Relaxed surfaces of TiZnGa14As16 (R3m)

Miller indices refer to the conventional cell with roughly a = 8.0 Å, c = 39.3 Å. A slab's termination, or an adsorbate's site, needn't be the most stable one. Unless it was free, the lattice is the bulk crystal's, which may come from another functional.

A (11-20) slab (32 As, 28 Ga, 2 Ti and 2 Zn atoms), relaxed in RPBE with the first 32 atoms held:
64
Lattice="14.2354 0 0 4.7451 13.4153 0 0 0 20.909" pbc="T T F"
Ga 0.052 0.025 9.45
As 7.118 2.521 9.45
As 14.225 2.531 9.45
Ga 4.718 3.386 9.45
Ga 11.863 3.382 9.45
As 4.754 5.89 9.45
As 11.863 5.866 9.45
Ga 2.373 6.711 9.45
Ga 9.511 6.736 9.45
As 9.45 9.225 9.45
As 16.608 9.236 9.45
Zn 7.118 10.044 9.45
Ga 14.185 9.964 9.45
As 7.118 12.54 9.45
As 14.238 12.554 9.45
Ti 11.863 13.41 9.45
Ga 3.533 0.025 11.459
Ga 10.651 0.025 11.549
As 3.564 2.531 11.514
As 10.682 2.531 11.495
Ga 1.2 3.386 11.481
Ga 8.318 3.386 11.528
As 8.299 5.89 11.496
As 15.417 5.89 11.512
Ga 5.921 6.736 11.522
Ga 13.039 6.736 11.486
As 5.952 9.225 11.469
As 13.069 9.225 11.539
Ga 3.584 9.964 11.548
Ga 10.702 9.964 11.461
As 10.676 12.554 11.506
As 17.793 12.554 11.502
As 10.854 2.638 7.237
As 3.753 2.688 7.202
As 8.48 6.024 7.227
As 15.611 6.006 7.205
As 13.26 9.335 7.163
As 6.109 9.352 7.156
As 10.813 12.662 7.34
As 17.997 12.691 7.251
Ga 6.281 7.02 7.839
Ga 11.084 0.261 7.894
Ga 1.551 3.632 7.867
Ga 8.691 3.657 7.872
Ga 13.417 6.956 7.856
Ga 3.966 10.279 7.855
Ga 3.888 0.346 7.968
Ga 11.1 10.229 7.954
Ga 7.552 0.287 13.096
Ga 5.126 3.648 13.087
Ga 12.159 3.653 13.096
Ga 2.76 7.011 13.121
Ga 9.856 6.956 13.098
Ga 7.474 10.196 13.077
Zn 14.642 10.335 13.125
As 14.279 2.417 13.542
As 7.013 12.629 13.516
Ti 18.921 13.38 13.567
As 7.296 2.671 13.74
As 9.699 9.358 13.741
As 4.935 6.003 13.754
As 12.063 6.018 13.758
As 16.823 9.366 13.768
As 14.453 12.736 13.751

A (11-20) slab (32 As, 28 Ga, 2 Ti and 2 Zn atoms), relaxed in RPBE with the first 32 atoms held:
64
Lattice="14.2354 0 0 4.7451 13.4153 0 0 0 20.909" pbc="T T F"
As 13.26 9.335 5.913
As 6.109 9.352 5.906
As 10.854 2.638 5.987
As 3.753 2.688 5.952
As 8.48 6.024 5.977
As 15.611 6.006 5.955
As 17.997 12.691 6.001
As 10.813 12.662 6.09
Ga 11.084 0.261 6.644
Ga 1.551 3.632 6.617
Ga 8.691 3.657 6.622
Ga 6.281 7.02 6.589
Ga 13.417 6.956 6.606
Ga 3.966 10.279 6.605
Ga 3.888 0.346 6.718
Ga 11.1 10.229 6.704
Ga 0.052 0.025 8.2
As 7.118 2.521 8.2
As 14.225 2.531 8.2
Ga 4.718 3.386 8.2
Ga 11.863 3.382 8.2
As 4.754 5.89 8.2
As 11.863 5.866 8.2
Ga 2.373 6.711 8.2
Ga 9.511 6.736 8.2
As 9.45 9.225 8.2
As 16.608 9.236 8.2
Zn 7.118 10.044 8.2
Ga 14.185 9.964 8.2
As 7.118 12.54 8.2
As 14.238 12.554 8.2
Ti 11.863 13.41 8.2
As 10.635 2.489 10.218
As 8.28 5.864 10.248
As 5.863 9.17 10.181
Ga 3.511 0.024 10.264
As 3.561 2.536 10.287
Ga 15.423 3.37 10.288
As 15.426 5.895 10.304
Ga 13.023 6.732 10.322
As 13.079 9.24 10.331
Ga 10.683 9.973 10.29
As 10.671 12.569 10.274
As 17.808 12.569 10.268
Ga 8.265 3.344 10.388
Ga 5.872 6.674 10.368
Ga 17.724 9.988 10.397
Ga 15.377 13.367 10.414
Ga 12.094 3.621 11.827
Ga 7.4 10.132 11.782
Ga 7.516 0.261 11.896
Ga 5.09 3.624 11.899
Ga 9.817 6.939 11.857
Ga 2.737 7.006 11.932
Zn 14.611 10.319 11.955
As 14.232 2.406 12.315
As 6.981 12.579 12.275
Ti 18.907 13.37 12.355
As 12.009 5.975 12.546
As 9.625 9.336 12.52
As 7.252 2.636 12.583
As 4.899 5.973 12.595
As 16.789 9.357 12.617
As 14.41 12.716 12.601

A (11-20) slab (32 As, 28 Ga, 2 Ti and 2 Zn atoms), relaxed in RPBE with the first 32 atoms held:
64
Lattice="14.2354 0 0 4.7451 13.4153 0 0 0 20.909" pbc="T T F"
As 7.296 2.671 5.919
As 4.935 6.003 5.905
As 12.063 6.018 5.901
As 9.699 9.358 5.918
As 16.823 9.366 5.891
As 14.453 12.736 5.908
As 14.279 2.417 6.117
As 7.013 12.629 6.143
Ti 18.921 13.38 6.092
Ga 2.76 7.011 6.538
Zn 14.642 10.335 6.534
Ga 7.552 0.287 6.563
Ga 5.126 3.648 6.572
Ga 12.159 3.653 6.563
Ga 9.856 6.956 6.561
Ga 7.474 10.196 6.582
Ga 10.651 0.025 8.11
As 3.564 2.531 8.145
Ga 8.318 3.386 8.131
As 15.417 5.89 8.147
Ga 5.921 6.736 8.137
As 13.069 9.225 8.12
Ga 3.584 9.964 8.111
Ga 3.533 0.025 8.2
As 10.682 2.531 8.164
Ga 1.2 3.386 8.178
As 8.299 5.89 8.163
Ga 13.039 6.736 8.173
As 5.952 9.225 8.19
Ga 10.702 9.964 8.199
As 10.676 12.554 8.153
As 17.793 12.554 8.157
As 7.095 2.516 10.214
As 14.22 2.519 10.212
As 4.738 5.883 10.209
As 11.855 5.862 10.224
As 9.419 9.211 10.222
As 16.609 9.201 10.206
As 7.091 12.507 10.208
As 14.21 12.543 10.217
Ga 0.018 0.001 10.285
Ga 4.682 3.366 10.302
Ga 11.84 3.354 10.3
Ga 9.478 6.708 10.306
Ga 16.57 6.673 10.301
Ga 14.189 9.958 10.262
Ti 11.836 13.397 10.272
Zn 7.023 9.978 10.396
Ga 3.843 0.309 11.709
Ga 11.073 10.204 11.718
Ga 11.042 0.234 11.792
Ga 1.52 3.603 11.825
Ga 8.652 3.624 11.817
Ga 13.391 6.946 11.83
Ga 3.915 10.243 11.844
Ga 6.232 6.979 11.866
As 10.769 12.634 12.359
As 3.71 2.645 12.518
As 10.812 2.604 12.483
As 8.433 5.984 12.5
As 15.57 5.972 12.521
As 13.239 9.325 12.529
As 17.949 12.659 12.458
As 6.025 9.292 12.631

A (11-20) slab with H added as an adsorbate (32 As, 28 Ga, 1 H, 2 Ti and 2 Zn atoms, net moment 1 μB), relaxed in RPBE with the first 32 atoms held:
65
Lattice="4.7451 13.4153 0 -14.2354 0 0 0 0 20.909" pbc="T T F"
As -0.975 9.335 5.913
As -8.127 9.352 5.906
As -3.381 2.638 5.987
As -10.483 2.688 5.952
As -5.755 6.024 5.977
As 1.376 6.006 5.955
As 3.762 12.691 6.001
As -3.422 12.662 6.09
Ga -3.151 0.261 6.644
Ga -12.684 3.632 6.617
Ga -5.545 3.657 6.622
Ga -7.954 7.02 6.589
Ga -0.818 6.956 6.606
Ga -10.27 10.279 6.605
Ga -10.347 0.346 6.718
Ga -3.135 10.229 6.704
Ga -14.184 0.025 8.2
As -7.118 2.521 8.2
As -0.011 2.531 8.2
Ga -9.517 3.386 8.2
Ga -2.373 3.382 8.2
As -9.481 5.89 8.2
As -2.373 5.866 8.2
Ga -4.724 6.736 8.2
Ga 2.373 6.711 8.2
As -4.785 9.225 8.2
As 2.373 9.236 8.2
Zn -7.118 10.044 8.2
Ga -0.051 9.964 8.2
As -7.118 12.54 8.2
As 0.002 12.554 8.2
Ti -2.373 13.41 8.2
As 1.162 5.84 10.246
As -3.566 12.555 10.248
As -10.678 2.515 10.263
As -3.558 2.515 10.255
Ga 1.155 3.32 10.343
As -5.953 5.863 10.252
As -8.32 9.2 10.25
As -1.184 9.219 10.301
Ga -10.67 10.026 10.287
Ga -3.579 9.966 10.296
As 3.514 12.552 10.309
Ga -5.985 13.393 10.319
Ga -5.947 3.341 10.385
Ga -8.351 6.692 10.359
Ga -1.238 6.707 10.35
Ga 1.122 13.4 10.408
Ti -13.625 0.435 11.412
Ga -6.791 10.267 11.836
Ga -6.767 0.265 11.881
Ga -9.14 3.581 11.87
Ga -2.031 3.61 11.866
Ga -11.48 6.744 11.88
Ga -4.414 6.94 11.858
Zn 0.095 10.496 11.955
As 2.243 9.146 12.269
As -4.6 9.323 12.524
As -6.966 12.645 12.534
As -6.981 2.633 12.574
As 0.132 2.637 12.564
As -9.303 5.931 12.608
As -2.239 5.976 12.56
As 0.149 12.813 12.644
H 3.212 9.562 13.377

A (11-20) slab with H added as an adsorbate (32 As, 28 Ga, 1 H, 2 Ti and 2 Zn atoms, net moment 1 μB), relaxed in RPBE with the first 32 atoms held:
65
Lattice="4.7451 13.4153 0 -14.2354 0 0 0 0 20.909" pbc="T T F"
As -0.975 9.335 5.913
As -8.127 9.352 5.906
As -3.381 2.638 5.987
As -10.483 2.688 5.952
As -5.755 6.024 5.977
As 1.376 6.006 5.955
As 3.762 12.691 6.001
As -3.422 12.662 6.09
Ga -3.151 0.261 6.644
Ga -12.684 3.632 6.617
Ga -5.545 3.657 6.622
Ga -7.954 7.02 6.589
Ga -0.818 6.956 6.606
Ga -10.27 10.279 6.605
Ga -10.347 0.346 6.718
Ga -3.135 10.229 6.704
Ga -14.184 0.025 8.2
As -7.118 2.521 8.2
As -0.011 2.531 8.2
Ga -9.517 3.386 8.2
Ga -2.373 3.382 8.2
As -9.481 5.89 8.2
As -2.373 5.866 8.2
Ga -4.724 6.736 8.2
Ga 2.373 6.711 8.2
As -4.785 9.225 8.2
As 2.373 9.236 8.2
Zn -7.118 10.044 8.2
Ga -0.051 9.964 8.2
As -7.118 12.54 8.2
As 0.002 12.554 8.2
Ti -2.373 13.41 8.2
As -3.573 2.512 10.247
As 1.161 5.831 10.242
As -5.959 5.868 10.249
As -8.353 9.201 10.237
As -3.575 12.563 10.248
As -10.689 2.513 10.262
Ga 1.15 3.303 10.328
Ga -1.228 6.685 10.348
As -1.181 9.2 10.295
Ga -3.589 9.982 10.309
Ga 3.514 10.038 10.341
As 3.569 12.588 10.283
Ga -6.015 13.403 10.304
Ga -5.957 3.346 10.387
Ga -8.362 6.697 10.363
Ga 1.151 13.391 10.41
Ga -6.822 10.232 11.836
Ga -6.773 0.282 11.869
Ga -9.172 3.602 11.869
Ga -2.068 3.606 11.872
Ga -11.501 6.842 11.852
Ga -4.417 6.939 11.855
Zn 0.105 10.511 11.928
Ti -14.144 0.057 12.319
As 2.263 9.203 12.344
As 0.099 2.578 12.482
As -4.614 9.324 12.527
As -7.026 12.632 12.455
As -7.007 2.649 12.569
As -9.338 5.955 12.591
As -2.238 5.975 12.559
As 0.139 12.821 12.631
H 4.106 12.903 13.771

A (11-20) slab with H added as an adsorbate (32 As, 28 Ga, 1 H, 2 Ti and 2 Zn atoms, net moment 1 μB), relaxed in RPBE with the first 32 atoms held:
65
Lattice="4.7451 13.4153 0 -14.2354 0 0 0 0 20.909" pbc="T T F"
As -0.975 9.335 5.913
As -8.127 9.352 5.906
As -3.381 2.638 5.987
As -10.483 2.688 5.952
As -5.755 6.024 5.977
As 1.376 6.006 5.955
As 3.762 12.691 6.001
As -3.422 12.662 6.09
Ga -3.151 0.261 6.644
Ga -12.684 3.632 6.617
Ga -5.545 3.657 6.622
Ga -7.954 7.02 6.589
Ga -0.818 6.956 6.606
Ga -10.27 10.279 6.605
Ga -10.347 0.346 6.718
Ga -3.135 10.229 6.704
Ga -14.184 0.025 8.2
As -7.118 2.521 8.2
As -0.011 2.531 8.2
Ga -9.517 3.386 8.2
Ga -2.373 3.382 8.2
As -9.481 5.89 8.2
As -2.373 5.866 8.2
Ga -4.724 6.736 8.2
Ga 2.373 6.711 8.2
As -4.785 9.225 8.2
As 2.373 9.236 8.2
Zn -7.118 10.044 8.2
Ga -0.051 9.964 8.2
As -7.118 12.54 8.2
As 0.002 12.554 8.2
Ti -2.373 13.41 8.2
As -3.558 2.501 10.249
As -5.98 5.828 10.218
As -8.39 9.193 10.185
Ga -3.469 10.021 10.188
As -10.679 2.524 10.272
Ga 1.159 3.359 10.341
As 1.187 5.877 10.282
Ga -1.205 6.723 10.317
As 3.525 12.538 10.299
As -3.563 12.575 10.269
Ga -5.986 13.407 10.308
Ga -5.953 3.304 10.385
Ga -8.385 6.682 10.395
As -1.123 9.231 10.35
Ga 3.456 9.981 10.398
Ga 1.134 13.378 10.424
Ti -13.639 0.445 11.4
Ga -7.09 10.402 11.826
Ga -6.717 0.249 11.898
Ga -9.15 3.617 11.88
Ga -2.035 3.58 11.862
Ga -4.378 6.68 11.852
Ga -11.527 6.987 11.92
Zn 0.401 10.337 11.988
As -4.882 9.141 12.134
As -6.99 2.627 12.573
As 0.13 2.632 12.554
As -2.178 5.95 12.582
As -9.358 5.962 12.599
As 2.561 9.324 12.627
As -6.942 12.709 12.583
As 0.167 12.729 12.618
H -4.128 9.658 13.358

A (11-20) slab with H added as an adsorbate (32 As, 28 Ga, 1 H, 2 Ti and 2 Zn atoms, net moment 1 μB), relaxed in RPBE with the first 32 atoms held:
65
Lattice="4.7451 13.4153 0 -14.2354 0 0 0 0 20.909" pbc="T T F"
As -0.975 9.335 5.913
As -8.127 9.352 5.906
As -3.381 2.638 5.987
As -10.483 2.688 5.952
As -5.755 6.024 5.977
As 1.376 6.006 5.955
As 3.762 12.691 6.001
As -3.422 12.662 6.09
Ga -3.151 0.261 6.644
Ga -12.684 3.632 6.617
Ga -5.545 3.657 6.622
Ga -7.954 7.02 6.589
Ga -0.818 6.956 6.606
Ga -10.27 10.279 6.605
Ga -10.347 0.346 6.718
Ga -3.135 10.229 6.704
Ga -14.184 0.025 8.2
As -7.118 2.521 8.2
As -0.011 2.531 8.2
Ga -9.517 3.386 8.2
Ga -2.373 3.382 8.2
As -9.481 5.89 8.2
As -2.373 5.866 8.2
Ga -4.724 6.736 8.2
Ga 2.373 6.711 8.2
As -4.785 9.225 8.2
As 2.373 9.236 8.2
Zn -7.118 10.044 8.2
Ga -0.051 9.964 8.2
As -7.118 12.54 8.2
As 0.002 12.554 8.2
Ti -2.373 13.41 8.2
H -12.895 0.978 10.248
As 1.16 5.8 10.242
As -5.959 5.871 10.248
As -8.344 9.211 10.243
As -3.603 12.58 10.245
Ga -10.828 0.024 10.34
As -3.56 2.521 10.252
As -10.638 2.551 10.283
Ga -1.218 6.681 10.348
As -1.182 9.199 10.292
Ga -3.587 9.998 10.305
Ga 3.511 9.999 10.345
As 3.498 12.539 10.305
Ga -13.074 3.238 10.365
Ga -5.949 3.35 10.385
Ga -8.359 6.705 10.361
Ga 1.113 13.406 10.408
Ti -13.735 0.368 11.599
Ga -11.511 6.826 11.847
Ga -4.415 6.944 11.848
Ga -6.811 10.249 11.843
Ga -6.788 0.28 11.86
Ga -9.122 3.634 11.886
Ga -2.051 3.614 11.881
Zn 0.102 10.512 11.922
As 2.25 9.186 12.349
As -4.606 9.326 12.523
As -6.974 2.648 12.578
As 0.105 2.64 12.618
As -9.331 5.983 12.598
As -2.241 5.985 12.56
As -6.984 12.623 12.582
As 0.125 12.82 12.633
